Relaxed point defects in FeB2 (Pnma)

Each is one defect in a periodic cell, named by the atoms that it adds and removes. Nearby atoms may have rearranged, and its site needn't be the most stable one. Unless it was free, the lattice is the bulk crystal's, which may come from another functional.

Fe in place of one B atom (B63Fe33, charge -3, atomic moments summing to 2 μB), loosely relaxed in r2SCAN:
96
Lattice="0 9.5509 0 9.5762 0 0 4.7881 4.7754 -7.4282" pbc="T T T"
Fe 4.858 6.069 -7.117
Fe 9.699 5.967 -6.973
B 6.404 7.501 -7.047
B 11.206 7.495 -7.041
B 6.406 9.235 -7.037
B 11.207 9.221 -7.04
Fe 9.675 10.734 -6.964
Fe 4.874 10.771 -6.969
B 6.422 12.266 -7.025
B 11.202 12.259 -7.039
B 6.467 14.014 -7.044
B 11.2 13.99 -7.028
B 13.377 4.438 -6.148
Fe 7.368 6.009 -6.086
B 8.834 4.448 -5.971
Fe 12.063 5.983 -6.036
B 4.014 7.521 -6.002
B 8.812 7.494 -5.97
B 4.014 9.242 -5.972
B 8.803 9.217 -5.963
Fe 7.297 10.727 -6.044
Fe 12.064 10.734 -6.038
B 8.843 12.263 -5.985
B 4.059 12.292 -5.885
Fe 5.436 4.956 -5.271
B 5.576 6.88 -5.275
B 10.354 5.106 -5.163
B 10.352 6.832 -5.169
B 5.563 9.893 -5.178
B 10.356 9.871 -5.176
B 10.355 11.597 -5.173
Fe 7.193 3.512 -5.132
Fe 11.841 3.572 -5.117
Fe 11.874 8.349 -5.106
Fe 7.086 8.369 -5.109
B 5.574 11.634 -5.137
Fe 9.503 3.57 -4.173
B 3.249 5.093 -4.163
Fe 4.694 8.354 -4.193
Fe 9.488 8.351 -4.174
B 7.921 5.092 -4.139
B 3.181 6.832 -4.092
B 7.944 6.819 -4.136
B 3.164 9.866 -4.118
B 7.95 9.871 -4.112
B 3.134 11.581 -4.103
B 7.954 11.594 -4.094
Fe 4.585 3.424 -3.98
B 6.393 4.418 -3.356
B 6.396 2.689 -3.35
B 11.192 2.721 -3.295
B 11.22 4.454 -3.338
Fe 9.668 5.979 -3.26
B 6.399 7.478 -3.331
B 11.199 7.481 -3.318
B 6.405 9.21 -3.319
B 11.201 9.209 -3.314
Fe 9.668 10.737 -3.269
Fe 4.856 5.945 -3.164
Fe 4.876 10.691 -3.234
B 8.798 2.725 -2.273
B 8.796 4.457 -2.267
Fe 2.482 5.967 -2.317
Fe 7.277 5.964 -2.329
B 4.017 7.49 -2.258
B 8.796 7.488 -2.254
B 8.8 9.217 -2.264
Fe 2.492 10.729 -2.331
Fe 7.278 10.732 -2.328
B 3.996 2.684 -2.187
B 4.002 4.41 -2.207
B 4.012 9.203 -2.237
B 5.572 2.044 -1.45
B 10.354 2.08 -1.493
B 10.345 5.122 -1.465
B 5.552 6.825 -1.454
B 10.35 6.842 -1.453
B 5.566 9.867 -1.46
B 10.343 9.896 -1.487
Fe 2.276 3.589 -1.38
Fe 7.081 3.585 -1.402
B 5.551 5.096 -1.439
Fe 2.292 8.349 -1.385
Fe 7.08 8.352 -1.4
Fe 9.469 3.629 -0.484
Fe 4.705 8.348 -0.456
Fe 9.483 8.379 -0.462
B 3.185 0.333 -0.414
B 7.954 0.344 -0.423
B 3.179 2.068 -0.416
B 7.933 2.072 -0.429
Fe 4.697 3.567 -0.431
B 3.164 5.101 -0.406
B 7.952 5.111 -0.412
B 3.173 6.825 -0.402
B 7.952 6.83 -0.41

Fe in place of one B atom (B63Fe33, charge +2, atomic moments summing to 3 μB), loosely relaxed in r2SCAN:
96
Lattice="0 9.5509 0 9.5762 0 0 4.7881 4.7754 -7.4282" pbc="T T T"
B 6.439 7.522 -7.076
B 6.408 9.255 -7.06
B 6.45 14.016 -7.09
Fe 4.868 6.017 -7.046
Fe 9.686 5.969 -6.967
B 11.192 7.491 -7.027
B 11.195 9.221 -7.032
Fe 4.876 10.747 -6.975
Fe 9.67 10.739 -6.971
B 6.413 12.25 -7.043
B 11.191 12.251 -7.035
B 11.194 13.985 -7.024
B 13.402 4.402 -6.079
Fe 7.346 6.008 -6.07
B 8.833 4.443 -5.97
Fe 12.066 5.966 -6.037
B 3.961 7.519 -6.013
B 8.838 7.504 -5.965
B 3.995 9.24 -5.97
B 8.806 9.227 -5.968
Fe 7.282 10.739 -6.041
Fe 12.061 10.731 -6.039
B 8.819 12.26 -5.978
B 3.997 12.236 -5.943
B 5.613 7.079 -5.432
Fe 5.566 5.063 -5.182
B 10.353 5.1 -5.16
B 10.357 6.83 -5.16
B 5.564 9.872 -5.179
B 10.354 9.871 -5.174
B 5.556 11.592 -5.17
B 10.346 11.599 -5.173
Fe 7.125 3.521 -5.098
Fe 11.847 3.561 -5.102
Fe 11.871 8.346 -5.104
Fe 7.098 8.374 -5.115
Fe 9.483 3.572 -4.173
B 3.195 5.097 -4.154
Fe 4.706 8.342 -4.186
Fe 9.488 8.354 -4.171
Fe 4.622 3.47 -4.103
B 7.951 5.101 -4.13
B 3.164 6.836 -4.091
B 7.965 6.84 -4.119
B 3.164 9.852 -4.111
B 7.96 9.871 -4.107
B 3.127 11.567 -4.116
B 7.965 11.591 -4.094
B 6.402 2.672 -3.31
B 11.184 2.711 -3.301
B 6.403 4.408 -3.262
B 11.205 4.448 -3.328
Fe 9.668 5.97 -3.255
B 6.419 7.496 -3.297
B 11.192 7.48 -3.315
B 6.407 9.222 -3.309
B 11.194 9.212 -3.309
Fe 9.67 10.736 -3.26
Fe 4.866 5.937 -3.217
Fe 4.874 10.717 -3.246
B 8.794 2.713 -2.27
B 8.794 4.446 -2.268
Fe 2.489 5.962 -2.322
Fe 7.28 5.962 -2.33
B 4.017 7.482 -2.253
B 8.794 7.487 -2.253
B 8.793 9.217 -2.26
Fe 2.489 10.735 -2.323
Fe 7.28 10.729 -2.317
B 3.997 2.685 -2.213
B 3.992 4.437 -2.198
B 4.012 9.211 -2.247
B 5.569 2.048 -1.452
B 10.347 2.073 -1.498
B 10.345 5.107 -1.469
B 5.568 6.832 -1.451
B 10.353 6.836 -1.461
B 5.565 9.867 -1.46
B 10.349 9.872 -1.493
Fe 2.286 3.587 -1.4
Fe 7.078 3.581 -1.4
B 5.572 5.097 -1.435
Fe 7.085 8.35 -1.392
Fe 2.292 8.352 -1.392
Fe 9.474 3.591 -0.478
Fe 4.697 8.35 -0.458
B 3.201 0.327 -0.42
B 7.942 0.331 -0.417
B 3.196 2.062 -0.434
B 7.929 2.067 -0.411
Fe 4.697 3.572 -0.448
B 3.176 5.105 -0.407
B 7.952 5.097 -0.401
B 3.175 6.833 -0.397
B 7.95 6.829 -0.406
Fe 9.487 8.366 -0.447

Fe in place of one B atom (B63Fe33, charge -2, atomic moments summing to 3 μB), loosely relaxed in r2SCAN:
96
Lattice="0 9.5509 0 9.5762 0 0 4.7881 4.7754 -7.4282" pbc="T T T"
Fe 4.858 6.076 -7.134
B 6.41 7.501 -7.052
Fe 9.699 5.965 -6.97
B 11.202 7.494 -7.036
B 6.408 9.233 -7.038
B 11.204 9.222 -7.035
Fe 9.671 10.738 -6.963
Fe 4.875 10.771 -6.968
B 6.419 12.269 -7.024
B 11.198 12.255 -7.039
B 6.453 14.021 -7.045
B 11.201 13.988 -7.024
B 13.356 4.428 -6.193
Fe 7.362 6.003 -6.078
B 8.817 4.446 -5.966
Fe 12.065 5.982 -6.037
B 4.011 7.518 -6.004
B 8.812 7.493 -5.972
B 4.012 9.238 -5.973
B 8.804 9.218 -5.965
Fe 7.285 10.732 -6.039
Fe 12.067 10.736 -6.039
B 8.822 12.264 -5.976
B 4.045 12.286 -5.901
Fe 5.373 4.995 -5.276
B 5.594 6.911 -5.288
B 10.353 5.104 -5.165
B 10.354 6.831 -5.169
B 5.563 9.879 -5.178
B 10.358 9.872 -5.177
B 5.567 11.603 -5.155
B 10.352 11.601 -5.174
Fe 7.145 3.518 -5.098
Fe 11.856 3.57 -5.112
Fe 11.874 8.349 -5.106
Fe 7.09 8.37 -5.111
Fe 9.495 3.574 -4.173
Fe 4.698 8.35 -4.191
Fe 9.49 8.351 -4.174
B 3.251 5.088 -4.146
B 7.931 5.095 -4.133
B 3.181 6.831 -4.093
B 7.95 6.824 -4.136
B 3.166 9.864 -4.117
B 7.952 9.868 -4.11
B 3.15 11.582 -4.103
B 7.958 11.59 -4.094
Fe 4.645 3.415 -4.01
B 6.41 2.69 -3.296
B 11.196 2.717 -3.299
B 6.393 4.431 -3.329
B 11.224 4.453 -3.337
Fe 9.668 5.975 -3.262
B 6.402 7.478 -3.331
B 11.2 7.481 -3.316
B 6.407 9.208 -3.316
B 11.201 9.211 -3.314
Fe 9.669 10.741 -3.272
Fe 4.862 5.952 -3.172
Fe 4.881 10.683 -3.233
B 8.799 2.726 -2.271
B 8.796 4.457 -2.265
Fe 2.483 5.965 -2.316
Fe 7.28 5.964 -2.329
B 8.798 7.487 -2.257
B 8.8 9.216 -2.27
Fe 2.493 10.731 -2.331
Fe 7.283 10.728 -2.326
B 4.005 2.682 -2.198
B 4.008 4.41 -2.22
B 4.015 7.487 -2.249
B 4.011 9.204 -2.236
B 10.359 2.083 -1.5
B 10.349 5.119 -1.468
B 10.353 6.841 -1.457
B 5.566 9.864 -1.457
B 10.346 9.897 -1.492
B 5.571 2.041 -1.448
Fe 2.284 3.589 -1.385
Fe 7.079 3.585 -1.396
B 5.551 5.098 -1.439
B 5.553 6.828 -1.449
Fe 7.08 8.35 -1.399
Fe 2.291 8.352 -1.385
Fe 9.474 3.626 -0.484
Fe 9.483 8.377 -0.466
B 3.184 0.331 -0.409
B 7.954 0.347 -0.432
B 3.183 2.067 -0.413
B 7.932 2.076 -0.424
Fe 4.698 3.569 -0.436
B 3.167 5.103 -0.404
B 7.952 5.108 -0.409
B 3.171 6.828 -0.398
B 7.95 6.828 -0.412
Fe 4.701 8.348 -0.449

B in place of one Fe atom (B65Fe31, charge +3), loosely relaxed in r2SCAN:
96
Lattice="0 9.5509 0 9.5762 0 0 4.7881 4.7754 -7.4282" pbc="T T T"
B 6.391 9.231 -7.053
B 6.395 12.23 -7.066
Fe 9.637 5.968 -6.967
B 6.425 7.506 -7.049
B 11.164 7.491 -7.009
B 11.188 9.226 -7.029
Fe 9.663 10.745 -6.974
Fe 4.875 10.752 -6.975
B 11.19 12.263 -7.029
B 6.485 13.929 -7.018
B 11.17 13.997 -7.004
Fe 7.17 5.963 -6.073
B 8.792 4.434 -5.979
B 3.934 4.483 -6.005
Fe 12.076 5.97 -6.007
B 3.915 7.468 -6.02
B 8.791 7.496 -5.98
B 4.003 9.202 -5.988
B 8.792 9.227 -5.975
Fe 7.271 10.737 -6.041
Fe 12.07 10.745 -6.042
B 4.009 12.291 -5.984
B 8.798 12.256 -5.97
B 10.32 5.099 -5.174
B 10.321 6.835 -5.174
B 5.549 9.877 -5.184
B 10.35 9.875 -5.189
B 5.55 11.607 -5.181
B 10.352 11.612 -5.186
Fe 7.082 3.591 -5.104
Fe 11.866 3.591 -5.112
Fe 7.077 8.342 -5.11
Fe 11.859 8.354 -5.111
B 5.676 5.102 -4.958
B 5.68 6.834 -4.957
Fe 4.687 3.599 -4.203
Fe 9.477 3.581 -4.176
Fe 4.685 8.335 -4.206
Fe 9.474 8.352 -4.18
B 3.163 5.107 -4.119
B 7.957 5.09 -4.091
B 3.169 6.832 -4.124
B 7.954 6.842 -4.099
B 3.171 9.88 -4.138
B 7.959 9.875 -4.125
B 3.173 11.61 -4.134
B 7.961 11.61 -4.121
B 6.415 2.698 -3.321
B 11.202 2.716 -3.328
B 6.408 4.429 -3.275
B 11.194 4.45 -3.319
Fe 9.661 5.972 -3.251
B 6.406 7.505 -3.278
B 11.194 7.483 -3.326
B 6.415 9.236 -3.324
B 11.204 9.221 -3.328
Fe 4.904 10.745 -3.272
Fe 9.674 10.746 -3.287
Fe 4.878 5.971 -3.226
Fe 2.537 10.742 -2.373
B 4.018 2.712 -2.268
B 8.81 2.697 -2.253
B 8.802 4.432 -2.253
Fe 2.482 5.964 -2.324
Fe 7.286 5.967 -2.309
B 8.8 7.503 -2.253
B 4.022 9.221 -2.269
B 8.796 9.234 -2.275
Fe 7.3 10.741 -2.296
B 4.002 4.449 -2.246
B 4.005 7.486 -2.25
B 10.387 9.874 -1.61
B 10.383 2.036 -1.546
B 5.568 2.058 -1.456
B 5.569 9.88 -1.455
Fe 2.287 3.578 -1.405
Fe 7.083 3.573 -1.385
B 5.568 5.096 -1.447
B 10.345 5.1 -1.449
B 5.568 6.836 -1.445
B 10.348 6.843 -1.443
Fe 2.296 8.35 -1.407
Fe 7.093 8.366 -1.384
B 3.203 0.321 -0.459
Fe 9.475 3.51 -0.451
Fe 4.687 3.572 -0.464
Fe 4.695 8.358 -0.464
B 3.19 2.06 -0.445
B 3.164 5.096 -0.405
B 7.956 5.097 -0.392
B 3.171 6.825 -0.41
B 7.956 6.842 -0.389
Fe 9.494 8.463 -0.446
B 7.928 0.326 -0.333
B 7.936 2.076 -0.327
B 0.655 1.09 -0.007

B in place of one Fe atom (B65Fe31, charge -3), loosely relaxed in r2SCAN:
96
Lattice="0 9.5509 0 9.5762 0 0 4.7881 4.7754 -7.4282" pbc="T T T"
B 4.967 5.347 -7.313
Fe 9.675 5.975 -6.976
B 6.392 7.535 -6.956
B 11.196 7.481 -7.047
B 6.409 9.248 -7.044
B 11.206 9.213 -7.016
Fe 4.886 10.74 -6.968
Fe 9.675 10.754 -6.968
B 6.416 12.242 -7.048
B 11.208 12.286 -7.035
B 6.474 13.963 -7.013
B 11.229 14.023 -7.039
B 4.004 4.511 -6.054
B 8.815 4.444 -5.972
Fe 7.351 5.983 -6.02
Fe 12.02 5.997 -5.996
B 4.041 7.468 -6.007
B 8.808 7.5 -5.972
B 4.009 9.218 -5.962
B 8.811 9.228 -5.969
Fe 7.294 10.752 -6.037
Fe 12.067 10.755 -6.032
B 4.029 12.296 -5.981
B 8.811 12.269 -5.961
B 5.511 5.181 -5.486
B 10.336 5.102 -5.163
B 10.33 6.828 -5.158
B 5.57 6.888 -5.219
B 5.559 9.895 -5.177
B 10.352 9.885 -5.172
B 5.567 11.628 -5.181
B 10.352 11.612 -5.161
Fe 7.09 3.597 -5.116
Fe 11.865 3.586 -5.102
Fe 7.094 8.382 -5.107
Fe 11.857 8.379 -5.097
Fe 4.705 3.62 -4.218
Fe 9.48 3.572 -4.166
B 3.178 6.836 -4.156
Fe 4.691 8.392 -4.153
Fe 9.484 8.358 -4.177
B 3.17 5.116 -4.123
B 7.943 5.108 -4.104
B 7.955 6.828 -4.118
B 3.168 9.894 -4.108
B 7.944 9.891 -4.102
B 3.177 11.63 -4.115
B 7.948 11.617 -4.108
B 6.396 7.481 -3.366
B 6.407 2.728 -3.319
B 11.21 2.717 -3.323
B 6.405 4.444 -3.3
B 11.205 4.442 -3.308
Fe 4.882 6.007 -3.26
Fe 9.668 5.961 -3.257
B 11.21 7.486 -3.328
B 6.417 9.219 -3.299
B 11.21 9.223 -3.311
Fe 4.889 10.774 -3.255
Fe 9.671 10.741 -3.226
B 4.015 2.734 -2.26
B 8.814 4.429 -2.258
B 4.02 4.453 -2.284
Fe 2.501 5.968 -2.329
Fe 7.275 5.969 -2.325
B 4.025 7.505 -2.255
B 8.789 7.469 -2.278
B 4.027 9.233 -2.256
B 8.786 9.191 -2.28
Fe 2.497 10.749 -2.321
Fe 7.292 10.751 -2.326
B 8.823 2.698 -2.188
B 5.578 2.069 -1.456
B 5.556 5.11 -1.48
B 10.363 5.087 -1.475
B 5.561 6.84 -1.463
B 10.355 6.805 -1.497
B 10.378 9.813 -1.523
B 5.577 9.887 -1.463
Fe 2.292 3.572 -1.377
Fe 7.089 3.592 -1.379
Fe 2.311 8.351 -1.401
Fe 7.084 8.364 -1.401
B 10.28 1.953 -1.319
Fe 4.693 3.592 -0.465
Fe 9.478 8.248 -0.502
Fe 4.698 8.358 -0.458
B 3.163 0.337 -0.396
B 3.125 2.056 -0.377
Fe 9.476 3.604 -0.446
B 3.172 5.103 -0.411
B 7.945 5.11 -0.383
B 3.178 6.827 -0.41
B 7.948 6.83 -0.408
B 8.006 0.353 -0.307
B 8.067 2.08 -0.262

B in place of one Fe atom (B65Fe31, charge +2, atomic moments summing to 1 μB), loosely relaxed in r2SCAN:
96
Lattice="0 9.5509 0 9.5762 0 0 4.7881 4.7754 -7.4282" pbc="T T T"
B 6.399 13.993 -7.054
Fe 9.652 5.969 -6.968
B 6.444 7.493 -7.046
B 11.178 7.49 -7.006
B 6.389 9.218 -7.03
B 11.197 9.222 -7.023
Fe 4.877 10.733 -6.972
Fe 9.661 10.742 -6.972
B 6.383 12.26 -7.039
B 11.192 12.257 -7.027
B 11.177 13.989 -7.019
B 5.093 6.099 -6.501
B 4.106 4.533 -6.057
Fe 12.109 5.954 -6.055
B 8.792 4.441 -5.975
Fe 7.226 5.967 -6.037
B 8.791 7.492 -5.971
B 4.027 9.186 -5.972
B 8.792 9.224 -5.97
Fe 7.269 10.742 -6.041
Fe 12.074 10.742 -6.038
B 4.038 12.32 -6.012
B 8.79 12.258 -5.971
B 4.095 7.446 -5.929
B 10.342 5.1 -5.188
B 10.347 6.835 -5.19
B 5.553 9.882 -5.172
B 10.35 9.872 -5.192
B 5.548 11.61 -5.178
B 10.352 11.612 -5.197
Fe 7.072 3.593 -5.109
Fe 11.881 3.603 -5.115
B 5.582 5.104 -5.063
Fe 11.868 8.345 -5.107
Fe 7.077 8.353 -5.105
B 5.575 6.864 -5.013
Fe 4.684 3.574 -4.174
Fe 9.481 3.577 -4.186
Fe 9.478 8.345 -4.183
B 3.176 5.108 -4.117
B 7.952 5.099 -4.104
B 3.179 6.834 -4.115
B 7.955 6.837 -4.1
Fe 4.689 8.391 -4.134
B 3.173 9.879 -4.128
B 7.941 9.874 -4.126
B 3.178 11.61 -4.127
B 7.942 11.612 -4.129
B 11.212 2.725 -3.354
B 6.398 2.71 -3.322
B 6.405 4.445 -3.302
B 11.199 4.465 -3.341
Fe 9.67 5.959 -3.254
B 6.404 7.489 -3.304
B 11.196 7.466 -3.34
B 6.404 9.225 -3.312
B 11.211 9.206 -3.348
Fe 9.652 10.74 -3.303
Fe 4.874 5.971 -3.23
Fe 4.874 10.756 -3.246
B 4.022 2.719 -2.251
B 8.762 2.691 -2.252
B 8.788 4.433 -2.256
Fe 2.486 5.963 -2.325
Fe 7.28 5.962 -2.317
B 8.792 7.49 -2.273
Fe 2.472 10.741 -2.303
Fe 7.28 10.739 -2.316
B 4.001 4.451 -2.238
B 4.001 7.489 -2.239
B 4.018 9.219 -2.249
B 8.762 9.238 -2.237
B 10.385 2.16 -1.713
B 10.384 9.762 -1.697
B 10.347 6.823 -1.462
B 5.558 2.055 -1.448
Fe 2.29 3.575 -1.401
Fe 7.08 3.576 -1.384
B 5.563 5.098 -1.446
B 10.347 5.088 -1.446
B 5.56 6.831 -1.442
Fe 7.075 8.342 -1.386
Fe 2.289 8.357 -1.401
B 5.559 9.876 -1.45
Fe 9.498 3.487 -0.467
Fe 4.689 3.575 -0.456
Fe 4.685 8.354 -0.454
Fe 9.489 8.379 -0.501
B 3.15 0.321 -0.39
B 7.927 0.292 -0.4
B 3.165 2.052 -0.403
B 7.892 2.05 -0.414
B 3.155 5.103 -0.402
B 7.955 5.093 -0.391
B 3.156 6.832 -0.4
B 7.956 6.829 -0.392

B in place of one Fe atom (B65Fe31, charge +4, atomic moments summing to 1 μB), loosely relaxed in r2SCAN:
96
Lattice="0 9.5509 0 9.5762 0 0 4.7881 4.7754 -7.4282" pbc="T T T"
B 6.394 9.235 -7.053
B 6.396 12.23 -7.065
Fe 9.643 5.969 -6.963
B 6.447 7.518 -7.033
B 11.162 7.495 -7.003
B 11.188 9.228 -7.03
Fe 4.875 10.75 -6.976
Fe 9.663 10.744 -6.975
B 11.189 12.259 -7.029
B 6.49 13.928 -7.01
B 11.169 13.992 -7.001
Fe 7.173 5.963 -6.069
B 8.791 4.434 -5.979
B 3.936 4.47 -6.004
Fe 12.091 5.969 -6.012
B 3.922 7.476 -6.013
B 8.791 7.498 -5.98
B 4.004 9.207 -5.986
B 8.791 9.228 -5.975
Fe 7.269 10.738 -6.041
Fe 12.071 10.744 -6.04
B 4.009 12.284 -5.982
B 8.795 12.255 -5.972
B 10.323 5.099 -5.177
B 10.324 6.837 -5.177
B 5.551 9.876 -5.18
B 10.349 9.874 -5.193
B 5.552 11.608 -5.178
B 10.352 11.614 -5.192
Fe 7.079 3.592 -5.104
Fe 11.865 3.59 -5.109
Fe 7.078 8.342 -5.108
Fe 11.862 8.353 -5.109
B 5.678 5.1 -4.953
B 5.678 6.836 -4.956
Fe 4.687 3.596 -4.202
Fe 9.478 3.58 -4.18
Fe 4.682 8.338 -4.202
Fe 9.476 8.352 -4.182
B 3.167 5.105 -4.118
B 7.956 5.09 -4.091
B 3.171 6.831 -4.122
B 7.955 6.843 -4.096
B 3.17 9.879 -4.137
B 7.955 9.875 -4.127
B 3.171 11.61 -4.132
B 7.957 11.612 -4.123
B 6.411 2.698 -3.32
B 11.196 2.72 -3.332
B 6.406 4.43 -3.273
B 11.193 4.453 -3.32
B 6.405 7.504 -3.276
B 11.193 7.479 -3.325
B 6.411 9.235 -3.322
B 11.199 9.215 -3.332
Fe 4.892 10.744 -3.266
Fe 9.675 10.747 -3.3
Fe 4.878 5.971 -3.226
Fe 9.665 5.97 -3.248
B 4.028 2.715 -2.264
B 8.794 2.701 -2.273
B 8.796 4.434 -2.256
Fe 2.482 5.964 -2.324
Fe 7.288 5.967 -2.309
B 8.795 7.501 -2.257
B 4.029 9.218 -2.263
B 8.783 9.232 -2.288
Fe 2.523 10.743 -2.336
Fe 7.296 10.74 -2.298
B 4.001 4.452 -2.244
B 4.003 7.482 -2.247
B 10.366 2.061 -1.587
B 10.369 9.855 -1.635
B 5.569 2.058 -1.451
B 5.57 9.878 -1.451
Fe 2.287 3.572 -1.409
Fe 7.085 3.573 -1.383
B 5.57 5.096 -1.447
B 10.347 5.097 -1.446
B 5.57 6.835 -1.444
B 10.35 6.843 -1.442
Fe 2.293 8.356 -1.409
Fe 7.093 8.364 -1.384
Fe 9.486 3.485 -0.453
Fe 4.687 3.575 -0.463
Fe 4.693 8.355 -0.463
B 3.209 0.317 -0.444
B 3.199 2.065 -0.434
B 3.166 5.098 -0.408
B 7.956 5.095 -0.392
B 3.172 6.826 -0.412
B 7.956 6.842 -0.39
Fe 9.502 8.477 -0.45
B 7.915 0.322 -0.339
B 7.917 2.074 -0.335
B 0.695 1.111 -0.007

B in place of one Fe atom (B65Fe31, charge -2, atomic moments summing to 1 μB), loosely relaxed in r2SCAN:
96
Lattice="0 9.5509 0 9.5762 0 0 4.7881 4.7754 -7.4282" pbc="T T T"
B 4.99 5.345 -7.264
B 6.416 12.235 -7.051
Fe 9.673 5.975 -6.976
B 6.398 7.54 -6.972
B 11.187 7.488 -7.043
B 11.201 9.219 -7.018
B 6.409 9.251 -7.046
Fe 4.887 10.744 -6.969
Fe 9.673 10.755 -6.969
B 11.205 12.285 -7.033
B 6.486 13.952 -7.011
B 11.224 14.021 -7.034
B 8.811 4.446 -5.973
B 4.005 4.511 -6.032
Fe 7.332 5.993 -6.026
Fe 12.025 6.003 -5.997
B 4.004 7.477 -6.03
B 8.813 7.501 -5.976
B 4.004 9.223 -5.975
B 8.812 9.229 -5.971
Fe 7.293 10.748 -6.037
Fe 12.067 10.757 -6.031
B 4.027 12.293 -5.976
B 8.81 12.27 -5.963
B 5.521 5.16 -5.445
B 10.335 5.102 -5.168
B 10.331 6.83 -5.16
B 5.602 6.881 -5.204
B 5.558 9.891 -5.179
B 10.353 9.887 -5.173
B 5.568 11.624 -5.179
B 10.351 11.614 -5.163
Fe 7.089 3.597 -5.116
Fe 11.863 3.588 -5.105
Fe 7.098 8.374 -5.109
Fe 11.858 8.38 -5.101
Fe 4.706 3.611 -4.209
Fe 9.482 3.576 -4.166
B 3.173 6.834 -4.155
Fe 4.688 8.365 -4.178
Fe 9.486 8.359 -4.177
B 3.17 5.115 -4.127
B 7.945 5.105 -4.102
B 7.957 6.831 -4.113
B 3.165 9.897 -4.109
B 7.954 9.89 -4.107
B 3.176 11.631 -4.114
B 7.954 11.617 -4.111
B 6.403 7.486 -3.35
B 6.409 2.722 -3.322
B 11.209 2.717 -3.322
B 6.406 4.441 -3.297
B 11.205 4.442 -3.309
Fe 4.885 5.998 -3.268
Fe 9.671 5.961 -3.261
B 11.208 7.488 -3.326
B 6.414 9.223 -3.305
B 11.209 9.225 -3.31
Fe 4.888 10.762 -3.26
Fe 9.671 10.745 -3.226
B 4.014 2.729 -2.263
B 8.812 4.433 -2.26
B 4.017 4.451 -2.284
Fe 2.499 5.965 -2.331
Fe 7.277 5.97 -2.326
B 4.024 7.499 -2.258
B 8.793 7.472 -2.28
B 4.025 9.229 -2.258
B 8.79 9.195 -2.276
Fe 2.497 10.75 -2.319
Fe 7.302 10.751 -2.319
B 8.826 2.701 -2.186
B 5.576 2.066 -1.458
B 5.558 5.108 -1.481
B 10.359 5.09 -1.476
B 5.562 6.839 -1.465
B 10.356 6.809 -1.492
B 10.371 9.824 -1.513
B 5.577 9.885 -1.464
Fe 2.291 3.577 -1.381
Fe 7.086 3.594 -1.38
Fe 2.31 8.35 -1.404
Fe 7.084 8.361 -1.403
B 10.284 1.963 -1.317
Fe 4.691 3.592 -0.467
Fe 9.476 8.265 -0.493
Fe 4.699 8.358 -0.461
B 3.167 0.337 -0.401
B 3.131 2.058 -0.384
Fe 9.473 3.605 -0.447
B 3.175 5.102 -0.412
B 7.944 5.113 -0.386
B 3.18 6.827 -0.413
B 7.948 6.832 -0.404
B 7.996 0.347 -0.314
B 8.042 2.09 -0.271
